Relaxed structures from a DFT study of interstitial H near the interface of amorphous HfO2 on amorphous InGaZn4O7

They can include metastable forms and reference structures, such as a clean host or a free molecule. Learned potentials proposed many of the starting structures, and made any amorphous part.

A periodic cell (Ga22HHf80In22O314Zn88, charge +1), relaxed in HSE06:
527
Lattice="11 11 0 -11 11 0 0 0 26.5684" pbc="T T T"
O -6.611 8.621 0.136
O 4.387 8.621 0.142
O -0.048 7.1 0.543
O -0.055 18.114 0.542
O 2.936 6.487 0.67
O 2.955 17.482 0.651
In 1.457 2.486 0.855
O -4.217 8.956 0.895
O 6.771 8.95 0.908
O -1.279 9.485 0.865
In 1.446 13.513 0.868
O -1.282 20.491 0.879
Zn -3.647 7.09 1.098
Zn 0.165 10.777 1.053
Zn -3.656 18.084 1.109
Zn 0.192 21.736 1.13
O -4.825 5.539 1.308
O -4.834 16.535 1.319
Zn -5.085 12.782 1.419
Zn 5.907 12.792 1.423
O 1.279 4.454 1.462
Zn -8.124 8.362 1.45
Zn 2.86 8.368 1.466
O -9.115 9.957 1.541
O 1.875 9.972 1.482
O -5.837 10.97 1.504
O 5.172 10.977 1.5
O 1.287 15.479 1.474
In -3.009 10.495 1.561
In 7.979 10.487 1.571
O -0.148 1.561 2.026
Zn 4.423 6.025 1.976
O -0.138 12.57 2.027
Zn 4.427 17.016 1.967
Zn -0.824 7.905 2.18
Zn -7.66 11.071 2.192
Zn 3.33 11.075 2.161
Zn -0.83 18.896 2.185
O -3.177 12.415 2.286
O 7.822 12.421 2.26
Zn -5.448 9.139 2.485
Zn 5.536 9.144 2.5
O -8.383 12.864 2.482
O 2.623 12.87 2.478
O -5.605 14.217 2.578
O 5.385 14.235 2.566
O -2.11 4.105 2.695
Zn -4.091 4.366 2.706
O -2.109 15.108 2.696
Zn -4.089 15.358 2.709
Ga -1.706 2.346 2.782
O -2.563 7.228 2.778
Ga -1.7 13.348 2.775
O -2.569 18.229 2.784
O -6.749 7.803 2.874
O 4.236 7.805 2.882
Zn 1.478 5.166 3.205
Zn 1.48 16.174 3.22
O 3.458 5.418 3.615
O -3.943 9.945 3.563
O 7.052 9.949 3.568
O 3.462 16.425 3.617
Zn 0.984 1.849 3.732
O 0.12 6.499 3.658
Zn 0.989 12.846 3.731
In -7.259 14.209 3.735
In 3.739 14.213 3.737
O 0.116 17.503 3.661
O -0.734 9.164 3.915
O -0.732 20.167 3.916
O -7.004 10.579 4.032
O 3.99 10.578 4.01
In -1.954 5.692 4.128
In -1.958 16.691 4.131
O 1.732 3.532 4.436
Zn -2.781 8.655 4.412
Zn 8.219 8.66 4.42
Zn -5.203 11.216 4.4
Zn 5.785 11.22 4.4
O 1.734 14.532 4.44
O -1.039 1.871 4.509
O -1.034 12.873 4.508
O -3.911 4.877 4.624
Ga 3.626 7.045 4.608
O 2.192 8.348 4.591
O -3.911 15.876 4.626
Ga 3.643 18.058 4.592
O 2.198 19.345 4.596
Zn -0.856 10.933 4.731
Zn 10.148 10.932 4.739
Ga 0.405 7.944 4.774
Ga 0.408 18.947 4.776
O -5.976 13.077 5.039
O 5.026 13.079 5.034
O -9.72 11.302 5.104
O 1.282 11.303 5.102
Ga -8.259 10.027 5.183
Ga 2.741 10.028 5.172
Zn -4.631 14.366 5.506
Zn 6.371 14.369 5.509
O -2.713 7.185 5.666
O -5.942 7.392 5.708
O 5.055 7.391 5.707
O -2.716 18.186 5.67
Zn 1.053 4.684 5.916
O -0.95 4.957 5.862
Zn 1.051 15.681 5.925
O -0.952 15.956 5.864
Zn -1.426 3.06 6.109
Zn -4.47 6.146 6.091
O -2.091 10.421 6.124
O 8.904 10.418 6.123
Zn -1.426 14.059 6.106
Zn -4.473 17.146 6.09
O 2.386 6.087 6.276
O 2.374 17.081 6.293
O -4.977 10.855 6.388
O 6.018 10.857 6.386
O 0.085 7.928 6.575
O 0.082 18.932 6.576
Ga 1.196 1.345 6.66
Ga 1.195 12.345 6.657
O -3.223 13.425 6.745
O 7.777 13.425 6.744
Zn -5.634 8.988 6.764
Zn 5.364 8.987 6.762
Zn -6.319 12.312 6.772
Zn 4.68 12.318 6.772
O 0.473 2.99 6.928
O -7.694 9.506 6.893
O 3.305 9.509 6.885
O 0.47 13.988 6.932
O -5.635 15.517 6.9
O 5.364 15.516 6.901
Ga -3.305 11.514 6.952
Ga 7.692 11.514 6.951
In -1.534 6.568 7.325
In -1.534 17.567 7.326
Zn -0.806 9.565 7.369
O -8.138 12.129 7.41
O 2.862 12.132 7.408
Zn -0.809 20.565 7.37
Zn 3.713 5.303 7.499
Zn 3.711 16.303 7.501
Zn 1.992 7.656 7.558
Zn 1.99 18.65 7.563
O 0.125 0.291 7.722
O 0.13 11.289 7.722
O -3.365 5.536 7.993
O -3.364 16.535 7.996
O -4.651 8.35 8.37
O 6.347 8.35 8.368
In -4.414 14.67 8.432
In 6.582 14.672 8.436
Ga -8.328 10.458 8.479
Ga 2.671 10.461 8.474
O -5.75 13.03 8.506
O 5.248 13.032 8.506
Zn 0.648 3.89 8.726
O -0.321 5.572 8.735
Zn 0.649 14.893 8.729
O -0.32 16.576 8.739
O -1.601 8.391 8.751
O 1.472 9.087 8.842
O -3.293 11.268 8.759
O 7.704 11.267 8.758
O -1.604 19.391 8.752
O 1.47 20.085 8.847
O 2.615 4.151 8.904
O 3.497 6.898 8.862
O 2.615 15.152 8.913
O 3.502 17.898 8.865
Zn -7.67 13.359 9.214
Zn 3.329 13.36 9.217
Ga 0.258 0.921 9.454
Zn -6.361 8.359 9.48
Zn 4.637 8.359 9.475
Ga 0.258 11.923 9.453
In -4.253 6.47 9.616
O -6.8 10.255 9.606
O 4.198 10.255 9.601
Zn -5.251 11.54 9.619
Zn 5.747 11.54 9.616
In -4.255 17.467 9.617
O -0.297 2.591 9.821
In 7.708 9.349 9.803
In -3.288 9.351 9.803
O -8.942 11.774 9.836
O 2.058 11.777 9.835
O -0.3 13.592 9.82
O -5.644 15.908 10.034
O 5.361 15.909 10.039
In -0.058 8.942 10.287
In -0.063 19.939 10.287
O -0.87 10.873 10.392
O 10.129 10.871 10.391
Zn -2.741 12.365 10.437
Zn 8.256 12.362 10.437
O -3.629 14.134 10.407
O 7.37 14.132 10.408
In 3.308 5.513 10.455
Ga -0.722 5.928 10.466
In 3.313 16.517 10.461
Ga -0.725 16.928 10.469
O -2.568 6.125 10.883
O -4.929 7.996 10.867
O 6.063 7.991 10.865
O -2.57 17.125 10.886
O -6.921 13.096 11.046
O 4.079 13.097 11.049
O 0.52 7.132 11.071
O -4.088 10.988 11.095
O 6.908 10.987 11.093
O 0.513 18.135 11.081
Zn -5.428 14.359 11.364
Zn 5.572 14.359 11.369
O -2.064 8.87 11.488
In -7.665 10.991 11.537
In 3.333 10.989 11.535
O -2.071 19.87 11.489
Zn -2.574 4.277 11.639
Zn -2.575 15.277 11.643
O -0.577 4.564 11.717
O -0.577 15.564 11.719
Zn -0.231 2.635 11.778
Zn -0.232 13.636 11.776
O -9.397 9.824 11.944
O 1.601 9.818 11.937
O 2.303 4.609 12.078
O 3.707 6.919 12.07
O 2.308 15.616 12.087
O 3.708 17.934 12.057
Zn 2.052 7.966 12.168
Zn -1.577 10.624 12.238
Zn 9.424 10.623 12.238
Zn 2.053 18.971 12.17
O -1.917 12.608 12.294
O 9.083 12.606 12.291
Zn -8.247 13.681 12.406
Zn 2.75 13.682 12.403
Zn -2.702 7.394 12.548
Ga -5.835 7.96 12.571
Ga 5.163 7.955 12.571
O -6.287 9.748 12.593
O 4.709 9.742 12.586
Zn -2.703 18.394 12.552
Zn -4.627 10.791 12.942
Zn 6.366 10.79 12.94
O 1.024 1.85 12.984
O 1.023 12.846 12.978
Zn 0.55 5.461 13.079
Zn 0.556 16.463 13.077
O -5.854 15.02 13.168
O 5.144 15.021 13.175
O -4.463 7.04 13.426
O 6.535 7.036 13.428
O 3.723 11.945 13.459
O -7.277 11.953 13.459
O -2.821 4.108 13.564
Zn 3.487 5.125 13.612
O -2.82 15.111 13.569
Zn 3.48 16.111 13.638
Zn -9.954 10.876 13.698
Zn 1.045 10.874 13.692
O 1.383 7.134 13.777
O -4.457 12.624 13.783
O 6.538 12.623 13.782
O 1.392 18.135 13.781
O -1.455 6.668 13.888
O -0.802 9.985 13.881
Ga -2.73 13.281 13.86
Ga 8.265 13.279 13.855
O -1.454 17.672 13.892
O -0.799 20.984 13.879
Zn -4.511 5.095 13.978
Zn -4.513 16.091 13.987
Zn -0.263 8.133 14.332
O -3.838 9.6 14.289
O 7.158 9.598 14.287
Zn -0.255 19.134 14.331
O 2.96 3.214 14.415
O 2.953 14.206 14.409
O -0.071 4.279 14.648
Zn -6.931 10.272 14.61
Zn 4.067 10.269 14.609
O -0.071 15.281 14.645
O -6.494 8.213 14.732
O 4.505 8.216 14.73
Hf -6.189 13.244 14.676
Hf 4.805 13.24 14.68
O -8.821 9.742 14.909
O 2.175 9.736 14.898
Hf 1.139 2.705 14.988
Hf 1.131 13.7 14.987
O -1.703 12.54 15.188
O 9.289 12.533 15.182
Hf -1.725 5.269 15.355
O 3.104 5.771 15.427
Hf 2.565 7.726 15.42
Hf -2.265 10.34 15.374
Hf 8.734 10.339 15.37
Hf -1.722 16.27 15.356
Hf 2.571 18.725 15.428
Hf -4.499 7.854 15.526
Hf 6.497 7.855 15.525
O 3.096 16.767 15.451
O -3.738 5.903 15.616
O -10.034 11.877 15.61
O 0.966 11.868 15.601
O -3.735 16.908 15.622
O -6.232 11.704 16.02
O 4.767 11.697 16.022
O -5.881 14.785 16.031
O 5.098 14.775 16.042
O -2.535 8.357 16.111
O -2.538 19.359 16.112
O -2.806 3.774 16.243
O 0.632 7.957 16.16
O -2.806 14.779 16.248
O 0.636 18.959 16.162
O -0.764 10.011 16.626
O -3.469 11.474 16.551
O 7.531 11.465 16.555
O -0.762 21.013 16.619
O 1.828 3.328 16.821
O 1.823 14.317 16.814
Hf -9.704 10.286 16.868
Hf 1.295 10.284 16.863
O -5.618 6.572 17.021
O 5.37 6.566 17.018
O -5.134 9.109 17.007
O 5.861 9.102 17.011
Hf 3.389 4.639 17.097
O -1.188 6.036 17.142
Hf 3.383 15.628 17.123
O -1.186 17.038 17.145
O -8.11 8.766 17.204
O 2.885 8.771 17.193
Hf -2.274 13.077 17.226
Hf 8.727 13.073 17.219
Hf -4.412 4.715 17.374
Hf -4.411 15.721 17.374
Hf -0.923 8.048 17.458
Hf -0.923 19.052 17.451
Hf -5.157 11.073 17.662
Hf 5.841 11.065 17.664
O -0.76 3.513 18.072
O -9.072 11.704 18.086
O 1.931 11.7 18.08
O -0.754 14.512 18.063
Hf -6.528 7.929 18.188
Hf 4.453 7.926 18.185
O -0.863 1.038 18.305
O 2.96 6.214 18.297
O -0.857 12.04 18.302
O 7.235 13.846 18.327
O -3.759 13.868 18.335
O 2.98 17.217 18.324
Hf 0.902 2.312 18.517
Hf 0.903 13.304 18.516
O -6.129 15.252 18.489
O 4.88 15.251 18.503
O 0.307 9.397 18.648
O 0.296 20.405 18.649
O -3.33 5.799 18.749
O -3.326 16.825 18.763
O -2.263 8.666 18.919
O -2.259 19.658 18.921
O -6.269 9.881 18.966
O 4.725 9.874 18.968
O -3.511 11.288 19.009
O 7.485 11.267 19.012
O 2.303 3.786 19.246
Hf -1.467 5.092 19.193
O -5.918 12.489 19.213
O 5.089 12.478 19.225
O 2.32 14.788 19.218
Hf -1.451 16.085 19.193
O 0.305 6.86 19.361
O 0.328 17.873 19.363
Hf -1.644 10.604 19.565
Hf 9.354 10.599 19.559
O -5.365 7.434 19.838
O 5.623 7.404 19.818
Hf 1.854 5.678 20.073
Hf -6.822 14.224 20.083
Hf 4.177 14.219 20.092
Hf 1.862 16.672 20.08
Hf -3.343 7.693 20.302
Hf -3.804 12.975 20.312
Hf 7.188 12.961 20.301
Hf -3.349 18.636 20.259
O -2.379 3.621 20.388
Hf 1.057 8.755 20.362
O -2.36 14.626 20.386
Hf 1.05 19.74 20.359
O 0.612 1.989 20.525
O 0.628 12.992 20.526
O 2.768 7.584 20.57
O -8.616 10.283 20.552
O 2.389 10.298 20.561
Hf -6.658 10.965 20.551
Hf 4.348 10.955 20.56
O 2.76 18.568 20.618
O -0.078 4.66 20.749
O -0.054 15.663 20.726
O -2.026 12.113 20.847
O -2.014 6.402 20.921
O 8.965 12.103 20.851
O -1.997 17.391 20.916
O 3.607 5.054 21.142
O -0.127 10.333 21.057
O -5.111 14.404 21.108
O 5.893 14.394 21.118
O -0.139 21.326 21.062
O -7.694 12.649 21.174
O 3.325 12.65 21.191
O 3.574 15.987 21.186
O -2.649 9.51 21.289
O 8.327 9.485 21.293
O -4.854 11.508 21.426
O 6.159 11.484 21.43
Hf -1.012 2.713 21.566
Hf 4.676 7.362 21.639
Hf -0.996 13.72 21.572
Hf -6.318 7.402 21.666
Hf -9.436 11.678 21.812
Hf 1.573 11.693 21.832
O -6.307 9.449 21.905
O 4.717 9.412 21.885
O 6.703 7.908 22.136
O -0.069 7.991 22.075
O -0.055 18.989 22.077
O -4.299 7.996 22.164
O 1.415 5.975 22.287
O 1.402 16.95 22.309
Hf -0.75 5.88 22.424
Hf -0.765 16.877 22.444
O -5.258 5.891 22.633
O 5.647 5.844 22.682
Hf -4.426 10.048 22.729
Hf 6.615 9.968 22.665
O -3.148 13.514 22.672
O 7.846 13.516 22.692
Hf -1.139 9.861 22.841
Hf -1.147 20.834 22.842
O -0.133 1.217 22.948
O -0.157 12.161 22.943
Hf 6.551 15.088 22.944
O 1.86 3.409 23.013
O -9.364 9.742 23.013
O 1.661 9.726 23.004
O 1.767 14.304 23.026
Hf -4.43 15.061 22.958
Hf 3.126 4.827 23.136
Hf 2.987 15.729 23.146
O -0.689 3.904 23.221
O -0.706 14.939 23.193
O 3.53 7.217 23.343
O -2.712 5.497 23.403
O -2.757 16.492 23.393
O 3.552 18.253 23.354
Hf 1.507 7.723 23.466
O 8.262 10.891 23.537
Hf 1.524 18.717 23.468
O -2.729 10.886 23.562
O -6.342 14.482 23.644
O 4.651 14.506 23.652
O -2.191 8.29 23.81
O -8.68 12.048 23.773
O 2.338 12.012 23.788
O -2.204 19.279 23.795
Hf -3.895 7.081 24.091
Hf -3.914 18.057 24.108
O -5.277 11.583 24.229
O 5.727 11.612 24.216
Hf 0.676 2.573 24.388
O -0.046 6.706 24.473
O -4.971 8.876 24.504
O 6.043 8.885 24.477
Hf 0.553 13.466 24.491
O -0.052 17.727 24.471
Hf 7.592 12.476 24.592
O -0.196 9.634 24.714
Hf -3.241 12.507 24.659
O -0.236 20.662 24.723
Hf -6.932 12.89 24.844
Zn -1.849 4.233 24.89
O 2.47 5.662 24.894
Hf 4.03 12.911 24.857
Zn -1.85 15.129 24.894
O 2.453 16.694 24.872
Hf 1.845 10.436 24.997
Hf -9.187 10.456 24.985
O -3.799 14.588 24.964
O 7.266 14.583 24.961
O -1.453 13.092 25.101
O -1.475 1.962 25.189
O -5.409 6.115 25.244
O 5.574 6.125 25.272
O 2.165 8.418 25.268
O 2.153 19.44 25.27
Hf -7.094 7.174 25.47
Hf 3.884 7.169 25.491
O 2.413 2.886 25.633
Hf -1.154 8.087 25.641
O 2.413 13.899 25.643
Hf -1.163 19.09 25.641
O -0.034 4.078 25.727
O -7.356 11.025 25.726
O 3.678 11.031 25.729
O -0.003 15.101 25.736
H -1.051 1.389 25.842
O -2.797 6.95 25.897
O -2.813 17.974 25.903
O 0.817 11.876 26.047
O 0.752 0.88 26.058
Hf -5.452 10.184 26.061
Hf 5.557 10.167 26.063
Zn 5.946 15.405 26.245
O 7.306 11.341 26.279
O -3.718 11.375 26.307
O 5.194 13.579 26.323
Zn -5.087 15.397 26.26
Hf 1.087 5.623 26.408
O -5.862 13.585 26.354
Hf 1.092 16.639 26.41
